Relaxed point defects in TiAs2K2 (Ibam)

Each is one defect in a periodic cell, named by the atoms that it adds and removes. Nearby atoms may have rearranged, and its site needn't be the most stable one. Unless it was free, the lattice is the bulk crystal's, which may come from another functional.

One As vacancy (As19K20Ti10, charge +1, atomic moments summing to 1.4 μB), relaxed in r2SCAN+rVV10:
49
Lattice="3.5722 -6.6393 9.7201 3.5722 6.6393 9.7201 -10.7166 -6.6393 3.24" pbc="T T T"
Ti 0.022 0.015 1.486
K -5.978 -4.645 3.223
K -2.498 -1.994 3.197
Ti 0.047 0.044 4.766
As -9.337 -7.886 6.338
As -1.271 -1.3 6.363
As 1.321 1.329 6.421
As -4.887 -5.33 6.477
K -1.091 -4.637 6.478
K -4.616 -2.012 6.508
K -8.159 -4.586 6.58
Ti 0.005 -0.005 8.043
Ti -3.602 -6.653 8.112
K -8.23 -8.623 9.649
As -4.917 -7.979 9.739
K 0.906 -4.623 9.715
K -2.477 -2.006 9.682
As 1.307 -1.327 9.666
As -1.307 1.296 9.672
K 2.465 2.006 9.706
As 2.192 5.3 9.716
As -2.339 -5.324 9.76
K -6.047 -4.598 9.76
As -5.771 -1.25 9.841
Ti -0.001 -0.018 11.309
Ti -3.618 -6.68 11.373
As 2.326 -5.267 12.815
K -4.605 -2.181 12.945
As -1.315 -1.334 12.935
As 1.289 1.31 12.94
K -6.125 -8.681 12.982
As -2.297 -8.001 13.003
As -4.947 -5.412 13.025
K -1.071 -4.67 12.972
K 2.501 -1.973 12.982
K 4.639 2.04 13.004
Ti -3.592 -6.681 14.634
Ti -0.008 -0.016 14.574
K 1.109 -4.626 16.119
As -2.253 -5.341 16.228
K -2.476 -2.024 16.182
As 1.295 -1.321 16.21
As -4.886 -7.941 16.317
K 4.628 -1.988 16.257
As 5.887 1.367 16.319
Ti -3.536 -6.608 17.895
K -1.013 -4.604 19.303
K 2.456 -2.027 19.443
Ti -3.565 -6.624 21.17

One Ti vacancy (As20K20Ti9, charge -4), relaxed in r2SCAN+rVV10:
49
Lattice="3.5722 -6.6393 9.7201 3.5722 6.6393 9.7201 -10.7166 -6.6393 3.24" pbc="T T T"
K -2.042 -1.757 2.859
K -6.146 -4.516 3.218
Ti -0.005 -0.054 4.946
K -8.709 -4.931 6.079
K -4.587 -2.001 6.312
As -4.98 -5.277 6.525
K -0.982 -4.573 6.516
As -1.377 -1.333 6.67
As 1.381 1.167 6.675
As -9.365 -8.163 6.865
Ti -3.571 -6.561 8.093
Ti -0.002 -0.087 8.208
As 2.218 5.117 9.323
As -5.768 -1.329 9.519
As -4.857 -7.897 9.71
As -2.163 -5.286 9.668
K -6.168 -4.567 9.671
K 2.467 1.946 9.743
As -1.305 1.331 9.819
K -8.229 -8.834 9.91
K -2.563 -2.008 9.88
As 1.236 -1.447 9.917
K 1.557 -4.931 10.109
Ti -3.514 -6.552 11.291
Ti -0.042 0.009 11.429
As -5.809 -11.797 12.538
As -2.136 -7.857 12.844
K -6.061 -8.595 12.873
As -4.841 -5.226 12.885
K 4.673 1.944 12.929
K -0.999 -4.514 12.972
K 2.483 -1.952 13.042
As 1.261 1.406 13.023
As -1.442 -1.215 13.07
K -5.107 -1.76 13.329
As 2.234 -5.156 13.371
Ti -3.54 -6.625 14.479
Ti -0.063 0.085 14.627
As -4.818 -8.08 15.993
K 4.663 -2.194 15.998
As 5.77 1.171 15.989
As -2.27 -5.303 16.082
As 1.283 -1.267 16.201
K -2.564 -1.979 16.278
K 1.084 -4.646 16.358
Ti -3.566 -6.723 17.693
K -1.087 -4.638 19.268
K 2.561 -1.983 19.359
Ti -3.571 -6.692 20.963

One Ti vacancy (As20K20Ti9, charge -3, atomic moments summing to 0.4 μB), relaxed in r2SCAN+rVV10:
49
Lattice="3.5722 -6.6393 9.7201 3.5722 6.6393 9.7201 -10.7166 -6.6393 3.24" pbc="T T T"
K -2.134 -1.786 2.931
K -6.141 -4.497 3.217
As 1.283 -1.513 3.541
Ti 0.001 -0.036 4.934
K -8.601 -4.899 6.135
K -4.61 -2.026 6.353
As -4.989 -5.307 6.527
K -1.025 -4.569 6.491
As -1.39 -1.309 6.624
As 1.404 1.165 6.646
Ti -3.576 -6.587 8.094
Ti -0.011 -0.075 8.184
As 2.286 5.128 9.407
As -5.756 -1.308 9.565
As -4.866 -7.906 9.724
As -2.155 -5.318 9.662
K -6.127 -4.567 9.696
K -2.539 -2.034 9.832
As -1.316 1.332 9.79
K 2.481 1.917 9.754
K -8.245 -8.827 9.887
As 1.215 -1.44 9.886
K 1.448 -4.902 10.052
Ti -3.501 -6.574 11.3
Ti -0.064 0.005 11.412
As -5.875 -11.788 12.612
K -6.089 -8.557 12.899
As -2.1 -7.847 12.864
As -4.827 -5.25 12.9
K 4.654 1.917 12.918
K -1.003 -4.494 12.973
K 2.518 -1.921 13.01
As -1.48 -1.206 13.048
As 1.25 1.38 13.011
As 2.3 -5.15 13.298
K -5.01 -1.787 13.252
Ti -3.51 -6.623 14.497
Ti -0.08 0.062 14.615
As -4.789 -8.071 16.022
K 4.676 -2.19 16.025
As 5.743 1.168 16.02
As -2.256 -5.299 16.117
As 1.288 -1.273 16.188
K 1.079 -4.636 16.318
K -2.578 -1.984 16.275
Ti -3.555 -6.71 17.722
K -1.086 -4.631 19.313
K 2.577 -1.993 19.358
Ti -3.576 -6.673 20.976

One interstitial As atom (As21K20Ti10, charge +1), relaxed in r2SCAN+rVV10:
51
Lattice="3.5722 -6.6393 9.7201 3.5722 6.6393 9.7201 -10.7166 -6.6393 3.24" pbc="T T T"
Ti -0.054 -0.045 1.573
K -6.066 -4.836 3.182
K -2.342 -2.192 3.226
Ti -0.032 -0.052 4.832
As -9.438 -7.984 6.422
K -8.195 -4.759 6.428
As -1.345 -1.41 6.42
As -4.82 -5.363 6.535
K -1.157 -4.726 6.521
K -4.635 -2.045 6.468
As 1.303 1.196 6.481
Ti -3.598 -6.775 8.145
Ti -0.078 -0.105 8.073
K -8.36 -8.819 9.582
K 0.97 -4.847 9.679
K -6.091 -4.653 9.692
K -2.518 -2.161 9.714
As 1.022 -1.56 9.714
As -5.8 -1.326 9.662
As -1.342 1.245 9.706
K 2.429 1.885 9.692
As 2.26 5.195 9.672
As -4.967 -8.042 9.779
As -2.314 -5.508 9.833
Ti -0.075 -0.095 11.345
Ti -3.674 -6.767 11.434
K -6.596 -8.659 12.64
As -5.966 -11.977 12.876
As 2.199 -5.406 12.925
As -4.91 -5.162 12.859
K -1.063 -4.522 12.929
K 2.467 -2.127 12.918
K -4.673 -1.94 12.943
As 1.324 1.169 12.948
K 4.566 2.023 12.943
As -1.38 -1.341 13.017
As -1.894 -7.705 13.088
As -3.836 -8.861 13.951
Ti -3.649 -6.378 14.53
Ti 0.007 -0.082 14.616
As -4.868 -7.995 16.101
As 5.709 1.137 16.09
As -2.313 -5.224 16.221
K 1.016 -4.743 16.174
K 4.604 -2.154 16.179
K -2.555 -1.982 16.207
As 1.274 -1.451 16.241
Ti -3.519 -6.668 17.778
K -1.069 -4.669 19.445
K 2.505 -2.114 19.459
Ti -3.642 -6.732 21.01

One interstitial As atom (As21K20Ti10, charge +3), relaxed in r2SCAN+rVV10:
51
Lattice="3.5722 -6.6393 9.7201 3.5722 6.6393 9.7201 -10.7166 -6.6393 3.24" pbc="T T T"
Ti -0.1 0.023 1.615
K -6.123 -4.549 3.255
K -2.329 -2.396 3.455
Ti -0.181 -0.04 4.846
As 1.116 1.377 6.349
K -0.997 -4.7 6.447
As -9.489 -7.889 6.467
K -8.111 -4.718 6.472
As -1.289 -1.404 6.514
As -4.69 -5.264 6.603
K -4.586 -1.993 6.56
Ti -3.382 -6.676 8.105
Ti -0.045 0.034 8.099
K 1.244 -4.223 9.49
K -8.218 -8.555 9.652
As -4.794 -7.888 9.721
K -6.175 -4.722 9.723
As 1.442 -1.103 9.673
As -1.487 1.136 9.735
K 2.557 2.09 9.701
K -2.579 -2.105 9.763
As -6.006 -1.385 9.85
As -1.888 -5.405 9.862
As 1.921 5.392 9.874
Ti -3.468 -6.618 11.338
As 0.032 -6.648 11.338
Ti 0.001 0.002 11.336
As -1.925 -7.882 12.811
As 1.893 -5.402 12.807
As -5.959 -11.97 12.939
K -6.04 -8.586 12.917
K 2.576 -2.1 12.904
As 1.488 1.131 12.941
As -4.752 -5.331 12.977
K -4.676 -1.947 12.989
As -1.44 -1.111 12.995
K -1.247 -4.238 13.172
Ti -3.381 -6.616 14.57
Ti 0.039 0.03 14.575
As -4.722 -8.025 16.071
K -5.951 -4.63 16.141
K 4.581 -1.991 16.114
As 5.835 1.342 16.128
K 0.999 -4.698 16.227
As 1.295 -1.403 16.157
As -2.255 -5.302 16.269
K -2.492 -1.922 16.263
Ti -3.573 -6.711 17.815
K 2.321 -2.388 19.235
K -1.187 -4.629 19.494
Ti -3.763 -6.611 21.07

One interstitial As atom (As21K20Ti10, charge -1), loosely relaxed in r2SCAN+rVV10:
51
Lattice="3.5722 -6.6393 9.7201 3.5722 6.6393 9.7201 -10.7166 -6.6393 3.24" pbc="T T T"
Ti -0.053 -0.068 1.596
K -2.281 -2.257 3.228
Ti -0.036 -0.047 4.846
As -4.869 -5.337 6.447
K -8.236 -4.665 6.414
As -1.344 -1.414 6.44
As -9.433 -8.007 6.468
K -1.132 -4.748 6.515
K 2.356 -2.122 6.454
K -4.68 -2.049 6.469
As 1.239 1.27 6.492
Ti -0.094 -0.081 8.087
Ti -3.658 -6.687 8.15
As -5.152 -7.859 9.659
As -2.301 -5.439 9.721
K 0.989 -4.847 9.705
K -6.129 -4.606 9.71
K -2.528 -2.125 9.698
As 1.055 -1.541 9.697
As -5.793 -1.311 9.708
As -1.347 1.257 9.737
K 2.419 1.882 9.698
As 2.276 5.188 9.697
Ti -3.693 -6.766 11.399
Ti -0.055 -0.102 11.355
As -3.468 -8.858 12.686
As -5.984 -11.957 12.949
As 2.204 -5.398 12.948
K -1.094 -4.456 12.893
K -4.733 -2.079 12.949
As 1.364 1.127 12.944
K 4.674 1.922 12.938
As -4.952 -5.344 12.979
As -1.367 -1.376 12.991
K -2.641 1.525 13.019
K -6.488 -8.577 13.068
As -1.599 -7.452 13.095
K 2.467 -2.124 13.062
Ti -3.581 -6.778 14.49
Ti 0.003 -0.098 14.627
As -4.909 -8.048 16.235
As -2.387 -5.316 16.175
K 0.952 -4.77 16.192
K 4.579 -2.054 16.213
K -2.54 -2.029 16.219
As 5.756 1.225 16.19
As 1.224 -1.458 16.251
Ti -3.604 -6.685 17.773
K -1.134 -4.513 19.507
K 2.457 -2.069 19.577
Ti -3.607 -6.708 21.018

One interstitial K atom (As20K21Ti10, charge +1), relaxed in r2SCAN+rVV10:
51
Lattice="3.5722 -6.6393 9.7201 3.5722 6.6393 9.7201 -10.7166 -6.6393 3.24" pbc="T T T"
Ti 0.037 0.009 1.62
K -6.131 -4.63 3.233
K -2.264 -2.308 3.454
Ti 0.016 0.003 4.872
As -9.394 -7.953 6.484
As -4.858 -5.283 6.468
K -1.041 -4.716 6.505
K -8.198 -4.629 6.48
K -4.629 -1.985 6.482
As -1.245 -1.375 6.491
As 1.289 1.352 6.481
Ti -3.583 -6.632 8.076
Ti 0.015 -0.002 8.103
K 1.3 -4.332 9.517
K -8.194 -8.601 9.693
As -4.889 -7.946 9.706
As -2.285 -5.29 9.703
K -6.089 -4.633 9.707
K -2.546 -2.018 9.706
As -5.86 -1.34 9.721
As 1.422 -1.197 9.723
As -1.412 1.194 9.712
K 2.552 2.004 9.714
As 2.31 5.271 9.727
K 0.005 -6.652 11.338
Ti -3.6 -6.626 11.331
Ti -0.001 -0.002 11.333
As -5.864 -11.93 12.94
As -2.306 -8.005 12.945
K -4.704 -1.984 12.948
As -1.424 -1.192 12.947
K -6.009 -8.622 12.967
As -4.846 -5.288 12.972
As 2.299 -5.286 12.964
K 2.552 -2.013 12.966
As 1.412 1.192 12.954
K 4.717 2.006 12.953
K -1.296 -4.331 13.156
Ti -3.558 -6.642 14.585
Ti -0.012 -0.001 14.566
As -4.856 -7.975 16.19
As -2.281 -5.299 16.208
K 1.042 -4.72 16.165
K -2.518 -1.96 16.222
K 4.638 -1.99 16.18
As 1.249 -1.374 16.178
As 5.858 1.34 16.185
Ti -3.571 -6.652 17.817
K 2.272 -2.304 19.218
K -1.147 -4.631 19.435
Ti -3.581 -6.644 21.049

One interstitial Ti atom (As20K20Ti11, charge +4), relaxed in r2SCAN+rVV10:
51
Lattice="3.5722 -6.6393 9.7201 3.5722 6.6393 9.7201 -10.7166 -6.6393 3.24" pbc="T T T"
Ti -0.196 0.028 1.621
K -6.095 -4.447 3.24
As 1.176 -1.206 3.204
K -2.233 -2.479 3.564
Ti -0.193 -0.005 4.877
K -0.959 -4.752 6.415
As 1.112 1.406 6.357
K -8.086 -4.723 6.462
As -1.225 -1.426 6.543
As -4.684 -5.232 6.599
K -4.529 -1.961 6.614
Ti -3.377 -6.646 8.072
Ti -0.025 0.048 8.12
K 1.322 -4.139 9.361
K -8.22 -8.534 9.635
As -4.742 -7.848 9.747
K -6.197 -4.728 9.737
As 1.487 -1.051 9.684
As -1.526 1.087 9.741
K 2.523 2.188 9.712
As -1.674 -5.605 9.795
K -2.523 -2.198 9.776
As -5.985 -1.4 9.857
Ti -3.375 -6.612 11.331
Ti 0.004 -6.646 11.336
Ti -0.001 0.006 11.336
K -6.037 -8.559 12.914
As -1.693 -7.687 12.864
As 1.679 -5.6 12.877
K 2.522 -2.197 12.895
As 1.518 1.089 12.936
As -6.018 -12.005 12.96
As -4.694 -5.364 12.955
K -4.678 -1.921 12.996
As -1.487 -1.051 12.989
K -1.311 -4.136 13.314
Ti -3.364 -6.652 14.582
Ti 0.023 0.045 14.558
As -4.733 -8.036 16.055
K -5.925 -4.649 16.123
K 4.529 -1.956 16.058
As 1.23 -1.43 16.13
As 5.858 1.322 16.11
As -2.282 -5.315 16.286
K 0.966 -4.751 16.262
K -2.493 -1.89 16.284
Ti -3.571 -6.753 17.817
K 2.246 -2.485 19.108
K -1.221 -4.649 19.511
As 5.271 -1.053 19.531
Ti -3.781 -6.657 21.055

One interstitial Ti atom (As20K20Ti11, charge +3, atomic moments summing to 0.9 μB), relaxed in r2SCAN+rVV10:
51
Lattice="3.5722 -6.6393 9.7201 3.5722 6.6393 9.7201 -10.7166 -6.6393 3.24" pbc="T T T"
Ti -0.251 0.024 1.622
K -6.118 -4.444 3.241
As 1.159 -1.253 3.191
K -2.237 -2.477 3.559
Ti -0.189 0.01 4.837
As 1.118 1.411 6.348
K -0.952 -4.753 6.42
K -8.112 -4.745 6.439
As -1.21 -1.427 6.531
As -4.676 -5.228 6.603
K -4.522 -1.949 6.605
Ti -3.371 -6.646 8.084
Ti -0.016 0.048 8.102
K 1.314 -4.136 9.369
K -8.239 -8.541 9.621
K -6.192 -4.734 9.731
As 1.489 -1.046 9.686
As -1.518 1.09 9.733
K 2.537 2.197 9.706
As -4.737 -7.862 9.75
As -1.693 -5.575 9.788
K -2.529 -2.2 9.779
As -5.982 -1.41 9.868
Ti -3.358 -6.609 11.33
Ti 0.028 -6.648 11.335
Ti -0.001 0.012 11.333
K -6.025 -8.546 12.911
As -1.714 -7.717 12.868
As 1.684 -5.56 12.911
As -4.679 -5.341 12.946
K 2.536 -2.206 12.89
As 1.519 1.09 12.938
As -6.046 -11.954 12.978
K -4.692 -1.897 13.017
As -1.49 -1.049 12.985
K -1.289 -4.148 13.305
Ti -3.355 -6.652 14.575
Ti 0.018 0.047 14.555
As -4.712 -8.043 16.057
K -5.92 -4.657 16.132
K 4.53 -1.951 16.073
As 1.217 -1.433 16.126
As 5.869 1.316 16.124
As -2.285 -5.314 16.292
K 0.964 -4.759 16.255
K -2.503 -1.897 16.284
Ti -3.566 -6.755 17.836
K 2.261 -2.472 19.115
K -1.225 -4.659 19.524
As 5.271 -1.096 19.498
Ti -3.778 -6.675 21.099

As in place of one K atom (As21K19Ti10, charge +2), relaxed in r2SCAN+rVV10:
50
Lattice="3.5722 -6.6393 9.7201 3.5722 6.6393 9.7201 -10.7166 -6.6393 3.24" pbc="T T T"
Ti -0.137 0.159 1.673
K -6.022 -4.656 3.212
K -2.469 -2.156 3.229
Ti -0.024 0.013 4.841
As -9.449 -7.854 6.352
As -4.826 -5.341 6.372
As 1.328 1.311 6.435
K -1.176 -4.647 6.511
K -4.636 -1.996 6.507
As -1.258 -1.359 6.477
K -8.098 -4.621 6.552
Ti 0.152 -0.123 8.037
Ti -3.647 -6.642 8.106
K -8.21 -8.606 9.346
As 1.55 -1.563 9.602
As -4.995 -7.947 9.686
K -2.543 -1.987 9.724
As -1.056 1.164 9.742
K 2.528 1.992 9.707
As 2.325 5.46 9.669
As -2.469 -5.32 9.804
K 0.723 -4.746 9.824
K -6.025 -4.471 9.768
As -5.767 -0.978 9.961
Ti 0.18 -0.234 11.349
Ti -3.713 -6.746 11.405
As -7.092 -9.539 12.099
K 2.943 -2.198 12.575
As -1.291 -1.364 12.924
As 1.47 1.094 12.929
As -2.242 -7.973 12.982
As 2.059 -5.383 13.045
K -1.206 -4.642 12.996
K -4.742 -2.024 12.978
K 4.674 2.031 12.955
As -4.914 -5.365 13.057
As -6.056 -11.397 13.209
Ti -3.593 -6.716 14.624
Ti 0.09 -0.126 14.578
K -2.489 -2.021 16.119
As -2.224 -5.304 16.169
K 1.123 -4.636 16.222
K 4.674 -1.963 16.243
As 5.697 1.4 16.163
As 1.327 -1.358 16.301
As -4.693 -7.986 16.432
Ti -3.47 -6.488 17.896
K -0.876 -4.478 19.411
K 2.528 -1.998 19.471
Ti -3.641 -6.246 21.134

As in place of one K atom (As21K19Ti10, charge -2), relaxed in r2SCAN+rVV10:
50
Lattice="3.5722 -6.6393 9.7201 3.5722 6.6393 9.7201 -10.7166 -6.6393 3.24" pbc="T T T"
Ti -0.061 -0.003 1.619
K -2.424 -2.114 3.216
K -6.214 -4.512 3.271
Ti -0.012 -0.053 4.882
As -4.861 -5.332 6.442
As -1.46 -1.291 6.448
As -9.488 -8.026 6.466
K -8.228 -4.777 6.467
K -1.047 -4.582 6.472
K -4.7 -2.019 6.474
As 1.35 1.181 6.533
Ti -3.481 -6.643 8.071
Ti -0.154 -0.025 8.102
As -4.759 -8.109 9.491
K 1.004 -4.763 9.728
K -6.001 -4.655 9.701
K -2.557 -2.094 9.736
As 0.919 -1.477 9.737
As -1.409 1.361 9.716
K 2.534 1.826 9.71
As 2.279 5.236 9.716
As -2.3 -5.391 9.783
As -5.802 -1.308 9.783
K -7.816 -8.667 10.429
Ti -3.716 -6.848 11.386
Ti -0.166 -0.004 11.361
K 2.882 -1.99 12.346
As -2.073 -7.899 12.935
As -4.669 -5.008 12.931
As 1.357 1.213 12.88
K 4.728 1.933 12.936
As -6.01 -11.841 12.979
As -5.723 -7.222 12.965
As 2.275 -5.302 13.009
K -1.112 -4.624 12.961
K -4.718 -1.807 12.971
As -1.462 -1.269 13.021
Ti -3.712 -6.871 14.494
Ti 0.028 -0.027 14.568
As -2.347 -5.367 16.12
As 1.454 -1.257 16.127
K 1.004 -4.543 16.16
K 4.678 -2.107 16.165
K -2.583 -2.026 16.25
As 5.825 1.32 16.183
As -4.705 -8.197 16.382
Ti -3.516 -6.662 17.801
K -1.134 -4.682 19.439
K 2.522 -2.001 19.415
Ti -3.62 -6.632 21.051

As in place of one K atom (As21K19Ti10, charge +1, atomic moments summing to 0.6 μB), loosely relaxed in r2SCAN+rVV10:
50
Lattice="3.5722 -6.6393 9.7201 3.5722 6.6393 9.7201 -10.7166 -6.6393 3.24" pbc="T T T"
Ti -0.129 0.134 1.648
K -6.171 -4.671 3.222
K -2.492 -2.135 3.244
Ti 0.023 -0.011 4.843
As -9.403 -7.86 6.364
As -4.816 -5.288 6.386
K -8.15 -4.644 6.415
As 1.39 1.288 6.427
K -1.092 -4.659 6.473
K -4.6 -1.964 6.48
As -1.214 -1.359 6.489
Ti 0.165 -0.06 8.046
Ti -3.579 -6.622 8.072
K -8.154 -8.728 9.612
As -4.979 -7.909 9.597
K 0.887 -4.719 9.714
K -6.008 -4.507 9.668
K -2.471 -2.01 9.708
As 1.507 -1.512 9.675
As -1.116 1.212 9.701
K 2.552 1.98 9.701
As 2.337 5.347 9.71
As -2.362 -5.348 9.783
As -5.702 -1.107 9.873
Ti -3.691 -6.751 11.349
Ti 0.147 -0.098 11.362
As -6.818 -8.863 12.798
As -2.258 -8.008 12.932
K 2.735 -2.132 12.882
As -1.323 -1.283 12.908
As 1.48 1.176 12.926
K 4.728 2.008 12.945
As -6.307 -11.366 13.033
As -4.952 -5.433 12.994
As 2.087 -5.409 13.043
K -1.198 -4.639 12.97
K -4.719 -2.104 12.958
Ti -3.63 -6.785 14.575
Ti 0.061 -0.045 14.561
As -2.315 -5.324 16.135
K -2.475 -1.992 16.13
K 1.039 -4.68 16.245
K 4.659 -2.019 16.225
As 1.332 -1.345 16.201
As 5.754 1.293 16.161
As -4.741 -8.076 16.363
Ti -3.49 -6.614 17.844
K -1.089 -4.471 19.493
K 2.515 -1.997 19.452
Ti -3.629 -6.468 21.066

As in place of one Ti atom (As21K20Ti9, charge +1), loosely relaxed in r2SCAN+rVV10:
50
Lattice="3.5722 -6.6393 9.7201 3.5722 6.6393 9.7201 -10.7166 -6.6393 3.24" pbc="T T T"
As 0.008 0.002 1.614
K -2.489 -1.999 3.236
K -5.997 -4.603 3.262
Ti 0.01 0.009 4.775
As -9.403 -8.026 6.378
As -1.266 -1.314 6.409
As 1.287 1.322 6.417
As -4.884 -5.33 6.485
K -8.203 -4.631 6.463
K -1.09 -4.643 6.486
K -4.636 -2.015 6.476
Ti -3.572 -6.654 8.097
Ti -0.001 0.004 8.069
As -4.886 -7.969 9.729
As -2.261 -5.33 9.711
K -6.056 -4.627 9.707
K 1.052 -4.628 9.728
K -2.495 -2.017 9.713
As 1.293 -1.325 9.696
As -1.314 1.316 9.697
K 2.518 1.947 9.713
K -8.206 -8.645 9.753
As -5.844 -1.289 9.784
As 2.221 5.3 9.82
Ti -3.571 -6.636 11.343
Ti -0.012 -0.001 11.326
As 2.289 -5.235 12.854
K -1.119 -4.612 12.946
K 2.515 -1.911 12.941
As 1.283 1.336 12.947
K -6.081 -8.583 12.983
As -2.243 -7.944 12.964
As -4.871 -5.314 12.973
K -4.637 -2.018 12.961
As -1.317 -1.317 12.951
K 4.615 1.923 12.962
As -5.791 -11.931 13.054
Ti -3.555 -6.636 14.591
Ti -0.003 -0.005 14.577
As -4.861 -7.963 16.217
As -2.248 -5.323 16.219
K 1.075 -4.643 16.219
K -2.445 -2.022 16.183
K 4.638 -2.002 16.165
As 1.313 -1.335 16.19
As 5.848 1.295 16.257
Ti -3.561 -6.64 17.843
K -1.066 -4.629 19.415
K 2.441 -2.024 19.461
Ti -3.572 -6.635 21.142

K in place of one As atom (As19K21Ti10, charge +2, atomic moments summing to 1.4 μB), relaxed in r2SCAN+rVV10:
50
Lattice="3.5722 -6.6393 9.7201 3.5722 6.6393 9.7201 -10.7166 -6.6393 3.24" pbc="T T T"
Ti 0.041 -0.038 1.459
K -2.51 -2.12 3.164
Ti 0.064 -0.036 4.718
As -9.224 -7.844 6.285
As -1.225 -1.438 6.288
As -4.826 -5.421 6.434
As 1.257 1.304 6.394
K -1.049 -4.766 6.483
K -4.571 -2.114 6.499
K -8.074 -4.603 6.614
Ti -0.006 -0.132 7.985
Ti -3.61 -6.761 8.107
K 2.239 2.184 9.512
K -8.205 -8.598 9.588
As 1.24 -1.547 9.572
As -4.929 -8.095 9.723
K 0.853 -4.772 9.702
K -2.457 -2.148 9.656
As -1.266 1.166 9.655
As 2.153 5.327 9.692
As -2.355 -5.457 9.761
K -6.03 -4.693 9.766
As -5.752 -1.349 9.828
K 3.648 -0.287 11.071
Ti 0.025 -0.187 11.267
Ti -3.633 -6.81 11.371
K -6 -9.581 12.543
As 2.24 -5.453 12.785
K -1.12 -4.811 12.947
K -4.54 -2.154 12.922
As -1.238 -1.479 12.936
As 1.368 1.15 12.877
K -2.307 1.816 12.929
As -2.375 -8.206 12.99
As -4.761 -5.35 13.015
K 2.385 -2.344 13.229
K 4.813 2.208 13.161
Ti -3.555 -6.791 14.622
Ti 0.057 -0.132 14.564
K 1.133 -4.776 16.098
K -2.401 -2.158 16.144
As -2.184 -5.481 16.197
K 4.637 -1.96 16.247
As 1.29 -1.456 16.239
As -4.892 -7.979 16.349
Ti -3.485 -6.67 17.899
K -0.903 -4.729 19.167
K 2.41 -2.134 19.444
As -4.687 -5.24 19.575
Ti -3.509 -6.687 21.16

K in place of one As atom (As19K21Ti10, charge +1, atomic moments summing to 0.9 μB), relaxed in r2SCAN+rVV10:
50
Lattice="3.5722 -6.6393 9.7201 3.5722 6.6393 9.7201 -10.7166 -6.6393 3.24" pbc="T T T"
Ti 0.032 -0.05 1.431
K -2.52 -2.122 3.172
Ti 0.052 -0.045 4.712
As -9.237 -7.857 6.311
As -1.248 -1.433 6.31
As -4.811 -5.407 6.429
As 1.263 1.301 6.396
K -1.024 -4.762 6.488
K -8.118 -4.631 6.539
K -4.587 -2.099 6.511
Ti -0.014 -0.118 7.98
Ti -3.607 -6.752 8.111
K 2.263 2.184 9.517
K -8.198 -8.593 9.608
As 1.205 -1.553 9.574
As -4.921 -8.085 9.732
K 0.891 -4.79 9.708
K -2.454 -2.137 9.668
As -1.262 1.184 9.667
As 2.102 5.302 9.696
As -2.349 -5.451 9.761
K -6.03 -4.671 9.755
As -5.75 -1.35 9.807
K 3.7 -0.353 10.965
Ti 0.039 -0.169 11.267
Ti -3.636 -6.793 11.388
K -6.017 -9.772 12.549
As 2.247 -5.447 12.803
K -1.104 -4.806 12.943
K -4.546 -2.039 12.927
As -1.214 -1.464 12.945
As 1.425 1.135 12.866
K -2.416 1.773 12.936
As -2.384 -8.202 12.994
As -4.721 -5.284 13.02
K 4.823 2.199 13.144
K 2.393 -2.332 13.207
Ti -3.543 -6.766 14.632
Ti 0.083 -0.11 14.559
K 1.131 -4.768 16.107
K -2.407 -2.142 16.146
As -2.175 -5.463 16.204
K 4.644 -1.964 16.243
As 1.294 -1.447 16.238
As -4.885 -7.975 16.333
Ti -3.487 -6.668 17.908
K -0.928 -4.758 19.233
K 2.397 -2.133 19.454
As -4.689 -5.237 19.557
Ti -3.533 -6.708 21.181

K in place of one As atom (As19K21Ti10, charge +3, atomic moments summing to 0.6 μB), relaxed in r2SCAN+rVV10:
50
Lattice="3.5722 -6.6393 9.7201 3.5722 6.6393 9.7201 -10.7166 -6.6393 3.24" pbc="T T T"
Ti -0.01 -0.079 1.556
K -5.88 -4.798 3.21
K -2.552 -2.127 3.226
Ti 0.078 -0.051 4.781
As -9.213 -7.825 6.292
As -1.194 -1.457 6.324
As -4.836 -5.426 6.442
As 1.276 1.298 6.412
K -1.075 -4.78 6.475
K -4.565 -2.126 6.472
K -8.04 -4.636 6.647
Ti 0.019 -0.131 8.024
Ti -3.598 -6.768 8.089
K 2.29 2.183 9.505
As 1.291 -1.503 9.615
As -1.278 1.169 9.647
K -8.163 -8.612 9.661
As -4.9 -8.11 9.708
As -2.335 -5.454 9.734
K 0.874 -4.731 9.69
K -2.449 -2.153 9.652
As 2.191 5.358 9.679
K -6.011 -4.712 9.75
As -5.757 -1.345 9.802
K 3.612 -0.211 11.239
Ti -3.612 -6.802 11.336
Ti 0.01 -0.16 11.282
K -5.883 -9.388 12.665
As 2.214 -5.505 12.83
K -1.144 -4.791 12.922
K -4.547 -2.186 12.91
As -1.261 -1.466 12.923
As 1.309 1.204 12.9
As -2.333 -8.177 12.96
As -4.81 -5.402 12.991
K 2.297 -2.384 13.186
K 4.824 2.244 13.155
Ti -3.545 -6.802 14.577
Ti 0.031 -0.129 14.562
K 1.117 -4.791 16.128
K -2.385 -2.155 16.14
As -2.199 -5.472 16.169
K 4.589 -1.993 16.174
As 1.283 -1.465 16.212
As -4.855 -8.046 16.302
Ti -3.489 -6.697 17.821
K -0.919 -4.717 19.151
K 2.42 -2.136 19.425
As -4.724 -5.294 19.515
Ti -3.563 -6.73 21.044
